Relaxed surfaces of Rb2InAlF6 (Fm-3m)

Miller indices refer to the conventional cell with roughly a = 8.9 Å. A slab's termination, or an adsorbate's site, needn't be the most stable one. Unless it was free, the lattice is the bulk crystal's, which may come from another functional.

A (111) slab (6 Al, 36 F, 6 In and 12 Rb atoms), relaxed in r2SCAN with the first 22 atoms held:
60
Lattice="6.2385 0 0 0 10.8055 0 0 0 31.1812" pbc="T T F"
In 0 3.602 13.044
In 3.119 9.005 13.044
Rb 3.119 1.801 14.317
Rb 0 7.204 14.317
F 0 1.483 14.542
F 1.835 4.661 14.542
F 4.403 4.661 14.542
F 3.119 6.885 14.542
F 1.284 10.064 14.542
F 4.955 10.064 14.542
Al 0 0 15.591
Al 3.119 5.403 15.591
F 1.284 0.741 16.639
F 4.955 0.741 16.639
F 3.119 3.92 16.639
F 1.835 6.144 16.639
F 4.403 6.144 16.639
F 0 9.323 16.639
Rb 0 3.602 16.864
Rb 3.119 9.005 16.864
In 3.119 1.801 18.137
In 0 7.204 18.137
In 0 10.779 8.2
F 3.119 2.775 9.036
Rb 0 3.911 9.276
Rb 3.119 8.675 9.377
F 1.296 6.503 9.538
F 4.943 6.503 9.538
F 0 8.821 9.455
F 1.776 0.575 9.623
F 4.463 0.575 9.623
Al 3.119 1.671 10.393
Al 0 7.25 10.513
F 1.812 2.633 11.24
F 4.427 2.633 11.24
Rb 3.119 5.345 11.536
F 0 5.791 11.644
F 1.265 8.04 11.553
F 4.973 8.04 11.553
F 3.119 0.504 11.787
Rb 0 0.007 11.911
Rb 0 10.799 19.27
F 3.119 10.301 19.394
F 0 5.014 19.538
F 1.265 2.765 19.628
F 4.973 2.765 19.628
Rb 3.119 5.46 19.646
F 1.812 8.172 19.942
F 4.427 8.172 19.942
Al 0 3.556 20.668
Al 3.119 9.135 20.788
F 1.296 4.302 21.643
F 4.943 4.302 21.643
F 1.776 10.23 21.558
F 4.463 10.23 21.558
F 0 1.984 21.726
Rb 3.119 2.131 21.804
Rb 0 6.894 21.905
F 3.119 8.031 22.145
In 0 0.027 22.981

A (111) slab (3 Al, 18 F, 3 In and 6 Rb atoms), relaxed in r2SCAN with the first 10 atoms held:
30
Lattice="6.2385 0 0 -3.1193 5.4027 0 0 0 29.9078" pbc="T T F"
In 0 3.602 13.044
Rb 3.119 1.801 14.317
F 0 1.483 14.542
F -1.835 4.661 14.542
F 1.835 4.661 14.542
Al 0 0 15.591
F 1.284 0.741 16.639
F 4.955 0.741 16.639
F 3.119 3.92 16.639
Rb 0 3.602 16.864
In 0 0 7.878
F 1.78 1.027 9.233
F 4.459 1.027 9.233
F 3.119 3.348 9.233
Rb 0 3.602 9.421
Al 3.119 1.801 10.276
F 3.119 0.316 11.299
F 1.833 2.543 11.299
F 4.405 2.543 11.299
Rb 0 0 11.951
In 3.119 1.801 18.3
F -1.284 2.861 19.45
F 1.284 2.861 19.45
F 0 5.084 19.45
Rb 0 0 19.74
Al 0 3.602 20.626
F 0 2.088 21.543
F -1.311 4.359 21.543
F 1.311 4.359 21.543
Rb 3.119 1.801 21.972

A (110) slab (4 Al, 24 F, 4 In and 8 Rb atoms), relaxed in r2SCAN with the first 16 atoms held:
40
Lattice="6.2385 0 0 0 8.8226 0 0 0 27.8259" pbc="T T F"
In 0 0 12.353
Rb 3.119 2.206 12.353
F 0 2.595 12.353
Al 0 4.411 12.353
F 0 6.227 12.353
Rb 3.119 6.617 12.353
F 1.284 4.411 13.637
F 4.955 4.411 13.637
F 1.835 0 14.189
F 4.403 0 14.189
Al 3.119 0 15.473
F 3.119 1.816 15.473
Rb 0 2.206 15.473
In 3.119 4.411 15.473
Rb 0 6.617 15.473
F 3.119 7.007 15.473
F 1.783 0 8.232
F 4.455 0 8.232
Rb 0 1.881 9.235
Rb 0 6.941 9.235
In 3.119 4.411 9.286
Al 3.119 0 9.378
F 3.119 1.876 9.52
F 3.119 6.947 9.52
F 1.862 0 10.726
F 4.376 0 10.726
F 1.324 4.411 11.01
F 4.915 4.411 11.01
F 1.796 0 16.815
F 4.443 0 16.815
F 1.257 4.411 17.1
F 4.982 4.411 17.1
F 0 2.535 18.306
F 0 6.287 18.306
Al 0 4.411 18.448
In 0 0 18.539
Rb 3.119 2.53 18.591
Rb 3.119 6.293 18.591
F 1.336 4.411 19.594
F 4.903 4.411 19.594

A (100) slab (6 Al, 36 F, 6 In and 12 Rb atoms), relaxed in r2SCAN:
60
Lattice="8.8226 0 0 0 8.8226 0 0 0 29.1339" pbc="T T F"
F 4.852 0 8.695
Rb 6.617 2.206 8.743
F 8.382 4.411 8.695
Rb 6.617 6.617 8.743
In 0.369 0 10.074
In 4.042 4.411 10.074
F 2.622 0 10.171
F 1.789 4.411 10.171
Al 4.442 0 10.424
Al 8.792 4.411 10.424
F 4.457 1.842 10.501
F 8.777 2.569 10.501
F 8.777 6.253 10.501
F 4.457 6.981 10.501
F 6.234 0 10.806
F 7 4.411 10.806
F 4.051 0 12.19
F 0.36 4.411 12.19
Rb 2.206 2.206 12.403
Rb 2.206 6.617 12.403
Rb 6.617 2.206 12.573
Rb 6.617 6.617 12.573
F 0.336 0 12.671
F 4.075 4.411 12.671
Al 0.302 0 14.567
F 2.122 0 14.567
In 4.487 0 14.567
F 7.362 0 14.567
F 0.327 1.801 14.567
F 4.084 2.61 14.567
F 2.29 4.411 14.567
Al 4.109 4.411 14.567
F 5.872 4.411 14.567
In 8.747 4.411 14.567
F 4.084 6.212 14.567
F 0.327 7.022 14.567
F 0.336 0 16.462
F 4.075 4.411 16.462
Rb 6.617 2.206 16.561
Rb 6.617 6.617 16.561
Rb 2.206 2.206 16.731
Rb 2.206 6.617 16.731
F 4.051 0 16.943
F 0.36 4.411 16.943
F 6.234 0 18.328
F 7 4.411 18.328
F 4.457 1.842 18.633
F 8.777 2.569 18.633
F 8.777 6.253 18.633
F 4.457 6.981 18.633
Al 4.442 0 18.71
Al 8.792 4.411 18.71
F 2.622 0 18.963
F 1.789 4.411 18.963
In 0.369 0 19.06
In 4.042 4.411 19.06
F 4.852 0 20.439
Rb 6.617 2.206 20.391
F 8.382 4.411 20.439
Rb 6.617 6.617 20.391

A (210) slab (6 Al, 36 F, 6 In and 12 Rb atoms), relaxed in r2SCAN with the first 24 atoms held:
60
Lattice="8.8226 0 0 -4.4113 9.864 0 0 0 27.7368" pbc="T T F"
F 4.411 1.624 11.721
Rb -2.206 6.905 11.896
Rb 2.206 6.905 11.896
F 0 2.321 12.07
F 0 9.052 12.533
Al 0 3.946 12.882
F 1.816 3.946 12.882
In 4.411 3.946 12.882
F 7.007 3.946 12.882
F 4.411 8.703 13.231
F 0 5.57 13.694
Rb 2.206 0.986 13.868
Rb 6.617 0.986 13.868
F 4.411 6.267 14.043
F 0 3.134 14.506
F -2.595 7.891 14.855
In 0 7.891 14.855
F 2.595 7.891 14.855
Al 4.411 7.891 14.855
F 4.411 2.785 15.203
F 4.411 9.515 15.667
Rb -2.206 4.932 15.841
Rb 2.206 4.932 15.841
F 4.411 0.349 16.016
F 4.478 7.171 8.081
Rb 2.109 8.816 8.208
F 4.347 4.171 8.626
In -0.222 5.933 8.981
F -0.1 1.363 9.137
Al 4.399 5.811 9.116
F 2.594 5.992 9.199
F 4.496 0.698 9.292
F 6.246 5.752 9.268
Rb 2.231 2.77 9.897
Rb 6.561 2.761 10.067
F -0.018 8.076 10.162
In -4.191 9.576 10.507
F 2.595 0.027 10.944
F 4.405 5.863 10.862
Al 0.008 9.827 10.902
F 1.826 9.771 10.933
F -0.03 4.825 11.194
F 4.442 7.012 16.543
F 6.227 1.946 16.793
Al 4.403 2.009 16.835
F 2.586 2.066 16.804
F 0.006 5.974 16.875
In -0.22 2.261 17.23
F 4.429 3.761 17.575
Rb -2.15 9.076 17.67
Rb 2.18 9.066 17.839
F 4.327 1.275 18.444
F 1.817 5.845 18.538
F -1.835 6.085 18.469
F 0.1 0.61 18.6
Al 0.013 6.026 18.621
In 4.634 5.904 18.756
F 0.065 7.666 19.111
Rb 2.302 3.021 19.529
F -0.067 4.665 19.656
